Relaxed structures: I4/m Nb5Se4(110) on P21/m ZrS3(001)

3 cells of Nb5Se4(110) on 4 of ZrS3(001), with [1-1-3] along [1-20]; the film is strained by +3.9% and −0.5% in the plane and −0.9% along its normal. The learned potential PET-MAD placed the film on the substrate, for up to three pairs of terminations. DFT then relaxed up to 6 Å on each side of the interface, with the rest of the substrate held and the rest of the film rigid, and the same atoms of each slab alone.

The interface (30 Nb, 72 S, 24 Se and 24 Zr atoms), relaxed in r2SCAN+rVV10:
150
Lattice="7.2734 5.1429 0 -7.2734 5.1429 0 0 0 51.2" pbc="T T F"
S -2.734 1.978 6.745
S 0.903 1.978 6.745
S -6.364 5.057 6.738
S -2.727 5.057 6.738
S 0.91 5.057 6.738
S 4.546 5.057 6.738
S -2.734 7.121 6.745
S 0.903 7.121 6.745
Zr -0.911 0.946 8.314
Zr -4.548 6.089 8.314
Zr -0.911 6.089 8.314
Zr 2.726 6.089 8.314
S -4.546 3.518 9.226
S -0.909 3.518 9.226
S 2.727 3.518 9.226
S -0.909 8.661 9.226
S 0.908 0.942 10.178
S -2.728 6.085 10.178
S 0.908 6.085 10.178
S 4.545 6.085 10.178
Zr -2.728 3.515 11.089
Zr 0.909 3.515 11.089
Zr 4.546 3.515 11.089
Zr 0.909 8.658 11.089
S -0.909 2.474 12.649
S 2.727 2.474 12.649
S -0.909 7.617 12.649
S 2.727 7.617 12.649
S -4.546 4.537 12.669
S -0.909 4.537 12.669
S 2.727 4.537 12.669
S 6.364 4.537 12.669
S 0.909 1.086 15.689
S -2.728 3.149 15.709
S 0.909 3.149 15.709
S -2.728 6.229 15.689
S 0.909 6.229 15.689
S 4.546 6.229 15.689
S -2.728 8.292 15.709
S 0.909 8.292 15.709
Zr -0.909 2.108 17.269
Zr 2.728 2.108 17.269
Zr -0.909 7.251 17.269
Zr 2.727 7.251 17.269
S -4.546 4.681 18.166
S -0.909 4.681 18.166
S 2.727 4.681 18.166
S 6.364 4.681 18.166
S -2.728 2.108 19.138
S 0.909 2.108 19.138
S -2.728 7.251 19.138
S 0.909 7.251 19.138
Zr -6.364 4.681 20.035
Zr -2.728 4.681 20.035
Zr 0.909 4.681 20.035
Zr 4.546 4.681 20.035
S -4.546 3.64 21.595
S -0.909 3.64 21.595
S 2.727 3.64 21.595
S -4.546 5.703 21.615
S -0.909 5.703 21.615
S 2.727 5.703 21.615
S 6.364 5.703 21.615
S -0.909 8.783 21.595
S -2.728 2.251 24.635
S 0.909 2.251 24.635
S -2.728 7.394 24.635
S 0.909 7.394 24.635
S -2.728 4.315 24.655
S 0.909 4.315 24.655
S 4.546 4.315 24.655
S 0.909 9.458 24.655
Zr -4.546 3.274 26.215
Zr -0.909 3.274 26.215
Zr 2.728 3.274 26.215
Zr -0.909 8.417 26.215
S -0.888 0.703 27.11
S -4.515 5.846 27.134
S -0.897 5.846 27.125
S 2.668 5.846 27.134
S -2.727 3.27 28.068
S 0.908 3.27 28.086
S 4.546 3.277 28.069
S 0.908 8.42 28.086
Zr 4.527 5.846 28.912
Zr 0.935 0.703 28.964
Zr -2.651 5.846 29.041
Zr 0.822 5.846 29.081
S -0.959 4.465 30.497
S -4.539 4.807 30.508
S 2.787 4.812 30.492
S -4.539 6.883 30.509
S 2.787 6.879 30.493
S -0.96 7.225 30.499
S -0.933 1.785 30.579
S 6.34 4.763 30.579
Nb -0.897 5.844 32.587
Se 1.054 4.101 32.998
Se 1.053 7.589 32.998
Se -6.08 5.845 33.069
Nb -0.895 2.279 33.237
Nb -0.896 9.411 33.237
Se 4.239 5.846 33.576
Se -2.826 4.156 33.656
Se -2.826 7.536 33.656
Nb 1.928 5.845 34.807
Nb 2.024 2.429 34.864
Nb -5.25 4.117 34.864
Nb -0.312 0.701 35.349
Nb -0.39 4.125 35.288
Nb -0.391 7.564 35.288
Nb -2.701 2.364 35.682
Nb 4.573 4.186 35.683
Nb -2.712 5.846 35.728
Se 2.131 4.144 36.852
Se -5.11 5.844 36.86
Se 2.13 7.544 36.853
Nb 0.127 2.413 37.487
Nb 0.127 5.842 37.487
Nb 0.127 9.27 37.487
Se -1.965 4.136 37.62
Se 5.308 5.851 37.62
Se -1.965 7.565 37.62
Se 1.197 2.406 39.857
Se 1.197 5.835 39.857
Se 1.197 9.263 39.857
Nb -0.895 0.697 39.995
Nb -0.895 4.125 39.995
Nb -0.895 7.554 39.995
Se -2.883 2.409 40.636
Se 4.391 4.123 40.636
Se -2.883 5.838 40.636
Nb 1.941 4.123 41.82
Nb -5.333 5.837 41.82
Nb 1.941 7.552 41.82
Nb -0.45 2.414 42.13
Nb -0.45 5.842 42.13
Nb -0.45 9.271 42.13
Nb -2.729 4.124 42.678
Nb 4.544 5.838 42.678
Nb -2.73 7.553 42.678
Se 2.276 2.407 43.929
Se -4.997 4.122 43.929
Se 2.276 5.836 43.929
Nb 0.273 0.693 44.088
Nb 0.273 4.122 44.088
Nb 0.273 7.55 44.088
Se -1.766 2.407 44.539
Se 5.508 4.122 44.539
Se -1.766 5.836 44.539

The strained slab of I4/m Nb5Se4(110) alone (30 Nb and 24 Se atoms), relaxed in r2SCAN+rVV10:
54
Lattice="7.2734 5.1429 0 -7.2734 5.1429 0 0 0 25.6" pbc="T T F"
Se 0.962 0.701 6.952
Se 0.962 4.13 6.952
Se 0.963 7.558 6.952
Nb -1.073 2.415 7.446
Nb -1.073 5.844 7.446
Nb -1.073 9.272 7.446
Se -3.086 4.13 7.524
Se 4.187 5.844 7.524
Se -3.086 7.559 7.524
Nb 1.892 2.416 8.802
Nb -5.381 4.129 8.802
Nb 1.892 5.843 8.802
Nb -0.316 0.701 9.418
Nb -0.317 4.13 9.418
Nb -0.316 7.558 9.418
Nb -2.666 2.417 9.661
Nb 4.608 4.131 9.661
Nb -2.666 5.846 9.661
Se 2.133 4.129 10.845
Se -5.14 5.843 10.844
Se 2.133 7.558 10.844
Nb 0.141 2.413 11.548
Nb 0.141 5.842 11.548
Nb 0.141 9.27 11.548
Se -1.952 4.136 11.68
Se 5.322 5.851 11.68
Se -1.952 7.565 11.68
Se 1.21 2.406 13.918
Se 1.21 5.835 13.918
Se 1.21 9.263 13.918
Nb -0.881 0.697 14.056
Nb -0.881 4.125 14.056
Nb -0.882 7.554 14.056
Se -2.869 2.409 14.696
Se 4.404 4.123 14.696
Se -2.869 5.838 14.696
Nb 1.955 4.123 15.881
Nb -5.319 5.837 15.881
Nb 1.955 7.552 15.881
Nb -0.437 2.414 16.191
Nb -0.437 5.842 16.191
Nb -0.437 9.271 16.191
Nb -2.716 4.124 16.738
Nb 4.558 5.838 16.738
Nb -2.716 7.553 16.738
Se 2.29 2.407 17.99
Se -4.984 4.122 17.99
Se 2.29 5.836 17.99
Nb 0.287 0.693 18.149
Nb 0.287 4.122 18.149
Nb 0.287 7.55 18.149
Se -1.752 2.407 18.6
Se 5.521 4.122 18.6
Se -1.752 5.836 18.6
